Relaxed structures from a DFT study of SiH4 adsorbed on bare Mo(110)

They can include metastable forms and reference structures, such as a clean host or a free molecule. Learned potentials proposed many of the starting structures, and made any amorphous part.

A slab (H4Mo64Si), relaxed in r2SCAN+rVV10 with the first 32 atoms held:
69
Lattice="10.8912 0 0 -3.6304 10.2683 0 0 0 24" pbc="T T F"
Mo 0.908 1.284 5
Mo 3.63 1.284 5
Mo 6.353 1.284 5
Mo 9.076 1.284 5
Mo 0 3.851 5
Mo 2.723 3.851 5
Mo 5.446 3.851 5
Mo 8.168 3.851 5
Mo -0.908 6.418 5
Mo 1.815 6.418 5
Mo 4.538 6.418 5
Mo 7.261 6.418 5
Mo -1.815 8.985 5
Mo 0.908 8.985 5
Mo 3.63 8.985 5
Mo 6.353 8.985 5
Mo 0 0 7.223
Mo 2.723 0 7.223
Mo 5.446 0 7.223
Mo 8.168 0 7.223
Mo -0.908 2.567 7.223
Mo 1.815 2.567 7.223
Mo 4.538 2.567 7.223
Mo 7.261 2.567 7.223
Mo -1.815 5.134 7.223
Mo 0.908 5.134 7.223
Mo 3.63 5.134 7.223
Mo 6.353 5.134 7.223
Mo -2.723 7.701 7.223
Mo 0 7.701 7.223
Mo 2.723 7.701 7.223
Mo 5.446 7.701 7.223
Mo 0.888 1.252 9.417
Mo 8.169 3.851 9.447
Mo 4.554 6.443 9.432
Mo 7.275 6.417 9.443
Mo -1.811 8.967 9.441
Mo 0.908 8.985 9.441
Mo 3.628 9.005 9.438
Mo 3.627 1.284 9.46
Mo 6.342 1.293 9.46
Mo 9.071 1.288 9.454
Mo 0.001 3.844 9.463
Mo 2.719 3.86 9.466
Mo 5.437 3.86 9.473
Mo -0.891 6.406 9.459
Mo 1.823 6.421 9.46
Mo 6.351 8.983 9.454
Mo 5.452 0.012 11.592
Mo 10.869 -0.001 11.568
Mo 1.755 2.478 11.61
Mo 7.262 2.551 11.586
Mo 9.975 2.575 11.597
Mo -1.804 5.123 11.595
Mo 6.382 5.124 11.601
Mo -2.714 7.691 11.57
Mo -0.012 7.7 11.595
Mo 2.714 7.747 11.584
Mo 5.447 7.702 11.57
Mo -0.886 10.226 11.586
Mo 4.534 10.264 11.585
Mo 4.52 2.584 11.71
Mo 0.907 5.128 11.713
Mo 3.67 5.195 11.672
H 3.027 1.528 12.711
H 2.315 6.209 12.692
H 5.004 4.351 12.756
Si 2.491 3.876 13.431
H 2.768 3.844 14.894

A slab (H4Mo64Si), relaxed in rev-vdW-DF2 with the first 32 atoms held:
69
Lattice="10.9054 0 0 -3.6351 10.2817 0 0 0 24.0312" pbc="T T F"
Mo 0.909 1.286 5.007
Mo 3.635 1.286 5.007
Mo 6.361 1.286 5.007
Mo 9.088 1.286 5.007
Mo 0 3.856 5.007
Mo 2.727 3.856 5.007
Mo 5.453 3.856 5.007
Mo 8.179 3.856 5.007
Mo -0.909 6.426 5.007
Mo 1.817 6.426 5.007
Mo 4.544 6.426 5.007
Mo 7.27 6.426 5.007
Mo -1.817 8.997 5.007
Mo 0.909 8.997 5.007
Mo 3.635 8.997 5.007
Mo 6.361 8.997 5.007
Mo 0 0 7.232
Mo 2.727 0 7.232
Mo 5.453 0 7.232
Mo 8.179 0 7.232
Mo -0.909 2.57 7.232
Mo 1.817 2.57 7.232
Mo 4.544 2.57 7.232
Mo 7.27 2.57 7.232
Mo -1.817 5.141 7.232
Mo 0.909 5.141 7.232
Mo 3.635 5.141 7.232
Mo 6.361 5.141 7.232
Mo -2.727 7.711 7.232
Mo 0 7.711 7.232
Mo 2.727 7.711 7.232
Mo 5.453 7.711 7.232
Mo 3.629 1.26 9.444
Mo 5.446 3.86 9.441
Mo 7.292 6.44 9.444
Mo 0.903 1.289 9.476
Mo 6.358 1.288 9.471
Mo 9.086 1.286 9.465
Mo 2.731 3.841 9.473
Mo -0.003 3.858 9.46
Mo 8.175 3.858 9.471
Mo -0.906 6.424 9.461
Mo 1.824 6.421 9.463
Mo 4.559 6.426 9.473
Mo -1.817 8.996 9.475
Mo 0.911 8.994 9.461
Mo 3.632 8.998 9.46
Mo 6.356 9.001 9.476
Mo 0.001 0 11.605
Mo 8.174 0.013 11.613
Mo 4.549 2.533 11.647
Mo 1.798 2.572 11.588
Mo 7.297 2.552 11.621
Mo 9.982 2.57 11.613
Mo -1.79 5.131 11.611
Mo 0.879 5.146 11.616
Mo 6.398 5.148 11.647
Mo -2.72 7.71 11.591
Mo 0.005 7.708 11.6
Mo 2.712 7.737 11.616
Mo 5.445 7.729 11.588
Mo -0.906 10.275 11.591
Mo 1.835 10.259 11.611
Mo 3.55 5.2 11.655
H 4.185 2.616 13.431
H 6.197 5.466 13.43
Si 5.056 4.136 13.522
H 3.672 5.114 13.524
H 5.2 4.035 15.003

A slab (H4Mo64Si), relaxed in vdW-DF2 with the first 32 atoms held:
69
Lattice="11.1831 0 0 -3.7277 10.5435 0 0 0 24.6432" pbc="T T F"
Mo 0.932 1.318 5.134
Mo 3.727 1.318 5.134
Mo 6.523 1.318 5.134
Mo 9.319 1.318 5.134
Mo 0 3.954 5.134
Mo 2.796 3.954 5.134
Mo 5.592 3.954 5.134
Mo 8.387 3.954 5.134
Mo -0.932 6.59 5.134
Mo 1.864 6.59 5.134
Mo 4.66 6.59 5.134
Mo 7.456 6.59 5.134
Mo -1.864 9.226 5.134
Mo 0.932 9.226 5.134
Mo 3.727 9.226 5.134
Mo 6.523 9.226 5.134
Mo 0 0 7.417
Mo 2.796 0 7.417
Mo 5.592 0 7.417
Mo 8.387 0 7.417
Mo -0.932 2.636 7.417
Mo 1.864 2.636 7.417
Mo 4.66 2.636 7.417
Mo 7.456 2.636 7.417
Mo -1.864 5.272 7.417
Mo 0.932 5.272 7.417
Mo 3.727 5.272 7.417
Mo 6.523 5.272 7.417
Mo -2.796 7.907 7.417
Mo 0 7.907 7.417
Mo 2.796 7.907 7.417
Mo 5.592 7.907 7.417
Mo 0.926 1.322 9.719
Mo 3.724 1.294 9.687
Mo 6.516 1.323 9.715
Mo 9.319 1.318 9.707
Mo 2.805 3.94 9.725
Mo -0.004 3.957 9.702
Mo 5.583 3.959 9.698
Mo 8.38 3.959 9.715
Mo -0.93 6.589 9.703
Mo 1.871 6.585 9.705
Mo 4.676 6.585 9.725
Mo 7.477 6.601 9.687
Mo -1.864 9.226 9.718
Mo 0.933 9.224 9.703
Mo 3.723 9.228 9.702
Mo 6.518 9.229 9.719
Mo 0.001 -0.001 11.901
Mo 8.382 0.013 11.91
Mo 1.843 2.63 11.877
Mo 7.495 2.608 11.908
Mo 10.237 2.636 11.91
Mo -1.848 5.265 11.906
Mo 0.899 5.277 11.91
Mo -2.789 7.909 11.886
Mo 0.005 7.904 11.896
Mo 2.78 7.936 11.91
Mo 5.59 7.929 11.877
Mo -0.932 10.537 11.886
Mo 1.876 10.531 11.906
Mo 4.675 2.597 11.967
Mo 3.621 5.347 11.964
Mo 6.565 5.27 11.967
H 4.342 2.739 13.78
H 6.319 5.539 13.78
Si 5.176 4.247 13.885
H 3.837 5.194 13.881
H 5.362 4.117 15.347

A slab (H4Mo64Si), relaxed in RPBE with the first 32 atoms held:
69
Lattice="10.9969 0 0 -3.6656 10.3679 0 0 0 24.2328" pbc="T T F"
Mo 0.917 1.297 5.049
Mo 3.665 1.297 5.049
Mo 6.415 1.297 5.049
Mo 9.164 1.297 5.049
Mo 0 3.888 5.049
Mo 2.749 3.888 5.049
Mo 5.499 3.888 5.049
Mo 8.247 3.888 5.049
Mo -0.917 6.48 5.049
Mo 1.833 6.48 5.049
Mo 4.582 6.48 5.049
Mo 7.331 6.48 5.049
Mo -1.833 9.072 5.049
Mo 0.917 9.072 5.049
Mo 3.665 9.072 5.049
Mo 6.415 9.072 5.049
Mo 0 0 7.293
Mo 2.749 0 7.293
Mo 5.499 0 7.293
Mo 8.247 0 7.293
Mo -0.917 2.592 7.293
Mo 1.833 2.592 7.293
Mo 4.582 2.592 7.293
Mo 7.331 2.592 7.293
Mo -1.833 5.184 7.293
Mo 0.917 5.184 7.293
Mo 3.665 5.184 7.293
Mo 6.415 5.184 7.293
Mo -2.749 7.776 7.293
Mo 0 7.776 7.293
Mo 2.749 7.776 7.293
Mo 5.499 7.776 7.293
Mo 3.659 1.269 9.527
Mo 9.161 1.298 9.549
Mo -0.003 3.891 9.543
Mo 5.491 3.893 9.522
Mo -0.912 6.477 9.544
Mo 1.841 6.474 9.548
Mo 7.354 6.495 9.527
Mo 0.92 9.069 9.544
Mo 3.662 9.074 9.543
Mo 0.91 1.3 9.559
Mo 6.41 1.3 9.556
Mo 2.753 3.872 9.555
Mo 8.242 3.891 9.556
Mo 4.598 6.481 9.555
Mo -1.832 9.071 9.558
Mo 6.409 9.077 9.559
Mo -0.001 0 11.697
Mo 8.242 0.015 11.707
Mo 1.814 2.595 11.681
Mo 4.586 2.557 11.748
Mo 7.356 2.574 11.718
Mo 10.064 2.592 11.707
Mo -1.806 5.174 11.706
Mo 0.889 5.189 11.71
Mo 6.449 5.192 11.748
Mo -2.742 7.775 11.683
Mo 0.004 7.773 11.693
Mo 2.735 7.8 11.71
Mo 5.489 7.793 11.681
Mo 1.851 10.346 11.705
Mo -0.913 10.361 11.683
Mo 3.585 5.241 11.757
H 4.237 2.641 13.538
H 6.252 5.495 13.537
Si 5.096 4.172 13.622
H 3.704 5.157 13.628
H 5.23 4.079 15.108

A slab (H4Mo64Si), relaxed in rev-vdW-DF2 with the first 32 atoms held:
69
Lattice="10.9054 0 0 -3.6351 10.2817 0 0 0 24.0312" pbc="T T F"
Mo 0.909 1.286 5.007
Mo 3.635 1.286 5.007
Mo 6.361 1.286 5.007
Mo 9.088 1.286 5.007
Mo 0 3.856 5.007
Mo 2.727 3.856 5.007
Mo 5.453 3.856 5.007
Mo 8.179 3.856 5.007
Mo -0.909 6.426 5.007
Mo 1.817 6.426 5.007
Mo 4.544 6.426 5.007
Mo 7.27 6.426 5.007
Mo -1.817 8.997 5.007
Mo 0.909 8.997 5.007
Mo 3.635 8.997 5.007
Mo 6.361 8.997 5.007
Mo 0 0 7.232
Mo 2.727 0 7.232
Mo 5.453 0 7.232
Mo 8.179 0 7.232
Mo -0.909 2.57 7.232
Mo 1.817 2.57 7.232
Mo 4.544 2.57 7.232
Mo 7.27 2.57 7.232
Mo -1.817 5.141 7.232
Mo 0.909 5.141 7.232
Mo 3.635 5.141 7.232
Mo 6.361 5.141 7.232
Mo -2.727 7.711 7.232
Mo 0 7.711 7.232
Mo 2.727 7.711 7.232
Mo 5.453 7.711 7.232
Mo 0.891 1.254 9.425
Mo 4.56 6.449 9.441
Mo 3.633 9.017 9.447
Mo 3.632 1.286 9.471
Mo 6.35 1.295 9.469
Mo 9.084 1.291 9.466
Mo 0.002 3.849 9.476
Mo 2.722 3.865 9.478
Mo 5.444 3.865 9.484
Mo 8.18 3.857 9.457
Mo -0.892 6.414 9.469
Mo 1.825 6.429 9.471
Mo 7.284 6.425 9.453
Mo -1.813 8.978 9.45
Mo 0.909 8.996 9.451
Mo 6.36 8.993 9.465
Mo 5.46 0.013 11.607
Mo 1.757 2.477 11.621
Mo 7.273 2.556 11.601
Mo 9.989 2.576 11.611
Mo -1.806 5.129 11.611
Mo 6.394 5.129 11.615
Mo -2.717 7.701 11.583
Mo -0.01 7.712 11.61
Mo 5.455 7.712 11.582
Mo 2.719 7.759 11.597
Mo -0.886 10.24 11.6
Mo 4.541 10.276 11.598
Mo 7.249 10.279 11.58
Mo 4.537 2.579 11.716
Mo 0.899 5.145 11.72
Mo 3.676 5.204 11.681
H 3.009 1.533 12.745
H 2.334 6.215 12.714
H 5.005 4.367 12.781
Si 2.476 3.89 13.45
H 2.773 3.849 14.919

A slab (H4Mo64Si), relaxed in vdW-DF2 with the first 32 atoms held:
69
Lattice="11.1831 0 0 -3.7277 10.5435 0 0 0 24.6432" pbc="T T F"
Mo 0.932 1.318 5.134
Mo 3.727 1.318 5.134
Mo 6.523 1.318 5.134
Mo 9.319 1.318 5.134
Mo 0 3.954 5.134
Mo 2.796 3.954 5.134
Mo 5.592 3.954 5.134
Mo 8.387 3.954 5.134
Mo -0.932 6.59 5.134
Mo 1.864 6.59 5.134
Mo 4.66 6.59 5.134
Mo 7.456 6.59 5.134
Mo -1.864 9.226 5.134
Mo 0.932 9.226 5.134
Mo 3.727 9.226 5.134
Mo 6.523 9.226 5.134
Mo 0 0 7.417
Mo 2.796 0 7.417
Mo 5.592 0 7.417
Mo 8.387 0 7.417
Mo -0.932 2.636 7.417
Mo 1.864 2.636 7.417
Mo 4.66 2.636 7.417
Mo 7.456 2.636 7.417
Mo -1.864 5.272 7.417
Mo 0.932 5.272 7.417
Mo 3.727 5.272 7.417
Mo 6.523 5.272 7.417
Mo -2.796 7.907 7.417
Mo 0 7.907 7.417
Mo 2.796 7.907 7.417
Mo 5.592 7.907 7.417
Mo 0.908 1.285 9.667
Mo 3.721 1.312 9.716
Mo 6.506 1.331 9.713
Mo 9.309 1.322 9.708
Mo 8.392 3.949 9.694
Mo 0.005 3.953 9.724
Mo 2.793 3.962 9.71
Mo 5.59 3.965 9.722
Mo -0.914 6.576 9.718
Mo 1.871 6.588 9.717
Mo 4.677 6.619 9.682
Mo 7.463 6.587 9.714
Mo -1.861 9.217 9.713
Mo 0.934 9.227 9.69
Mo 3.721 9.249 9.696
Mo 6.511 9.231 9.699
Mo 5.558 0.022 11.912
Mo 11.137 0.003 11.892
Mo 1.812 2.579 11.938
Mo 7.424 2.654 11.907
Mo 10.21 2.675 11.892
Mo 6.569 5.241 11.904
Mo -1.84 5.27 11.907
Mo -0.022 7.903 11.895
Mo 5.581 7.929 11.892
Mo 8.387 7.901 11.888
Mo 2.733 7.976 11.893
Mo -0.898 10.503 11.904
Mo 4.657 10.529 11.893
Mo 4.667 2.634 11.982
Mo 0.953 5.233 12.037
Mo 3.753 5.322 11.989
H 1.457 0.876 12.981
H 5.268 6.207 13.006
H 2.44 6.366 13
Si 2.906 3.779 13.796
H 2.903 3.857 15.287

A slab (H4Mo64Si), relaxed in RPBE with the first 32 atoms held:
69
Lattice="10.9969 0 0 -3.6656 10.3679 0 0 0 24.2328" pbc="T T F"
Mo 0.917 1.297 5.049
Mo 3.665 1.297 5.049
Mo 6.415 1.297 5.049
Mo 9.164 1.297 5.049
Mo 0 3.888 5.049
Mo 2.749 3.888 5.049
Mo 5.499 3.888 5.049
Mo 8.247 3.888 5.049
Mo -0.917 6.48 5.049
Mo 1.833 6.48 5.049
Mo 4.582 6.48 5.049
Mo 7.331 6.48 5.049
Mo -1.833 9.072 5.049
Mo 0.917 9.072 5.049
Mo 3.665 9.072 5.049
Mo 6.415 9.072 5.049
Mo 0 0 7.293
Mo 2.749 0 7.293
Mo 5.499 0 7.293
Mo 8.247 0 7.293
Mo -0.917 2.592 7.293
Mo 1.833 2.592 7.293
Mo 4.582 2.592 7.293
Mo 7.331 2.592 7.293
Mo -1.833 5.184 7.293
Mo 0.917 5.184 7.293
Mo 3.665 5.184 7.293
Mo 6.415 5.184 7.293
Mo -2.749 7.776 7.293
Mo 0 7.776 7.293
Mo 2.749 7.776 7.293
Mo 5.499 7.776 7.293
Mo 0.897 1.263 9.506
Mo 9.159 1.302 9.548
Mo 8.249 3.889 9.541
Mo 4.6 6.505 9.523
Mo 7.346 6.479 9.535
Mo -1.828 9.052 9.533
Mo 0.916 9.072 9.534
Mo 3.663 9.094 9.529
Mo 6.413 9.069 9.547
Mo 3.661 1.297 9.554
Mo 6.402 1.307 9.553
Mo 0.002 3.88 9.559
Mo 2.744 3.899 9.56
Mo 5.488 3.898 9.569
Mo -0.897 6.467 9.553
Mo 1.843 6.483 9.554
Mo 5.505 0.014 11.699
Mo 1.774 2.496 11.724
Mo 7.331 2.578 11.694
Mo 10.074 2.598 11.704
Mo -1.82 5.172 11.703
Mo 6.443 5.171 11.71
Mo -2.738 7.764 11.675
Mo -0.011 7.776 11.703
Mo 2.742 7.822 11.69
Mo 5.5 7.777 11.673
Mo -0.893 10.329 11.694
Mo 4.577 10.365 11.69
Mo 7.308 10.366 11.671
Mo 4.566 2.606 11.817
Mo 0.917 5.181 11.824
Mo 3.708 5.248 11.788
H 2.352 6.267 12.805
H 3.001 1.536 12.851
H 5.047 4.425 12.883
Si 2.508 3.917 13.557
H 2.782 3.873 15.034
